Relaxed surfaces of BaCuScSe3 (Cmcm)

Miller indices refer to the conventional cell with roughly a = 4.0 Å, b = 13.8 Å, c = 10.2 Å. A slab's termination, or an adsorbate's site, needn't be the most stable one. Unless it was free, the lattice is the bulk crystal's, which may come from another functional.

A (130) slab (8 Ba, 8 Cu, 8 Sc and 24 Se atoms), relaxed in r2SCAN:
48
Lattice="9.2521 0 0 0 10.2473 0 0 0 27.4236" pbc="T T F"
Cu 5.507 7.685 8.441
Se 3.167 7.685 8.485
Ba 9.204 7.685 8.527
Se 6.537 5.634 8.807
Se 6.537 9.737 8.807
Sc 3.951 5.198 9.422
Sc 3.951 10.173 9.422
Se 1.254 0.494 9.474
Se 4.559 2.562 9.504
Se 1.254 4.629 9.474
Ba 7.919 2.562 9.643
Cu 2.245 2.562 10.268
Cu 2.943 7.685 10.921
Ba 6.603 7.685 11.548
Se 0.571 7.685 11.63
Se 3.916 5.711 11.97
Se 3.916 9.66 11.97
Sc 1.183 0.023 12.169
Sc 1.183 5.101 12.169
Se 7.802 0.56 12.489
Se 7.802 4.564 12.489
Se 1.936 2.562 12.727
Ba 5.175 2.562 12.744
Cu 8.832 2.562 13.348
Cu 0.21 7.685 14.076
Ba 3.868 7.685 14.68
Se 7.106 7.685 14.697
Se 1.241 5.683 14.934
Se 1.241 9.687 14.934
Sc 7.859 5.146 15.255
Sc 7.859 10.224 15.255
Se 5.127 0.588 15.454
Se 5.127 4.536 15.454
Se 8.472 2.562 15.794
Ba 2.44 2.562 15.875
Cu 6.099 2.562 16.503
Cu 6.797 7.685 17.155
Ba 1.124 7.685 17.781
Se 7.788 5.618 17.95
Se 4.483 7.685 17.919
Se 7.788 9.753 17.95
Sc 5.091 0.074 18.001
Sc 5.091 5.049 18.001
Se 2.505 0.51 18.616
Se 2.505 4.613 18.616
Se 5.875 2.562 18.938
Ba 9.09 2.562 18.897
Cu 3.535 2.562 18.982

A (011) slab (6 Ba, 6 Cu, 6 Sc and 18 Se atoms), relaxed in r2SCAN:
36
Lattice="4.0608 0 0 0 17.2917 0 0 0 28.7236" pbc="T T F"
Cu 0 3.636 8.332
Se 2.03 4.813 8.515
Se 0 1.317 8.764
Se 2.03 9.489 9.573
Sc 2.03 2.524 10.063
Ba 0 6.694 10.181
Sc 0 11.16 10.353
Se 2.03 13.024 10.378
Ba 0 15.633 10.434
Se 0 3.689 11.729
Se 2.03 0.341 11.811
Cu 2.03 9.356 11.97
Cu 0 1.43 12.589
Se 2.03 7.101 12.847
Se 0 10.483 12.858
Se 0 15.041 13.705
Ba 2.03 3.85 14.265
Sc 0 8.183 14.362
Sc 2.03 16.829 14.362
Ba 2.03 12.516 14.459
Se 0 1.324 15.018
Se 0 5.883 15.866
Se 2.03 9.264 15.876
Cu 0 14.936 16.135
Cu 2.03 7.009 16.754
Se 2.03 16.025 16.913
Se 0 12.677 16.995
Ba 0 0.733 18.29
Se 2.03 3.342 18.346
Sc 0 5.205 18.371
Ba 0 9.672 18.542
Sc 2.03 13.841 18.661
Se 2.03 6.876 19.15
Se 0 15.048 19.96
Se 2.03 11.552 20.208
Cu 0 12.73 20.392

A (131) slab (8 Ba, 8 Cu, 8 Sc and 24 Se atoms), relaxed in r2SCAN with the first 20 atoms held:
48
Lattice="9.2521 0 0 2.6735 10.6934 0 0 0 26.9815" pbc="T T F"
Sc 1.232 2.289 11.273
Ba 6.552 4.956 11.294
Ba 7.837 10.315 11.251
Se 7.794 1.668 11.447
Se 9.797 4.915 11.429
Cu 11.476 10.177 11.716
Se 3.922 6.775 12.251
Sc 10.484 7.199 12.737
Se 7.794 7.623 13.223
Cu 9.492 4.221 13.758
Se 1.248 2.036 14.027
Se 11.171 9.482 14.045
Sc 7.81 1.415 14.202
Ba 3.879 4.082 14.223
Ba 5.164 9.442 14.18
Se 5.121 0.794 14.376
Se 7.123 4.042 14.358
Cu 8.803 9.303 14.645
Se 10.5 5.901 15.18
Sc 7.81 6.325 15.666
Se 6.614 3.872 8.044
Se 4.681 0.656 8.06
Cu 5.498 5.883 8.334
Ba 7.833 0.937 8.375
Se 3.172 5.819 8.365
Se 1.303 2.613 8.466
Ba 9.233 5.889 8.475
Sc 4.058 3.143 8.551
Cu 2.575 0.708 9.053
Se 6.545 7.681 9.337
Sc 3.974 7.888 9.942
Se 10.537 8.581 10.11
Cu 2.911 5.136 10.725
Se 4.564 10.32 11.018
Se 3.93 2.952 11.159
Se 5.095 6.8 15.987
Cu 6.848 3.333 16.747
Sc 5.152 0.484 16.912
Se 7.838 1.157 16.922
Se 8.571 8.614 17.01
Cu 6.245 8.548 17.113
Se 4.437 3.034 17.27
Ba 2.511 8.537 17.324
Se 5.219 10.615 17.348
Ba 1.176 3.376 17.541
Se 7.724 5.13 18.096
Sc 5.085 5.324 18.142
Se 2.898 5.966 19.139
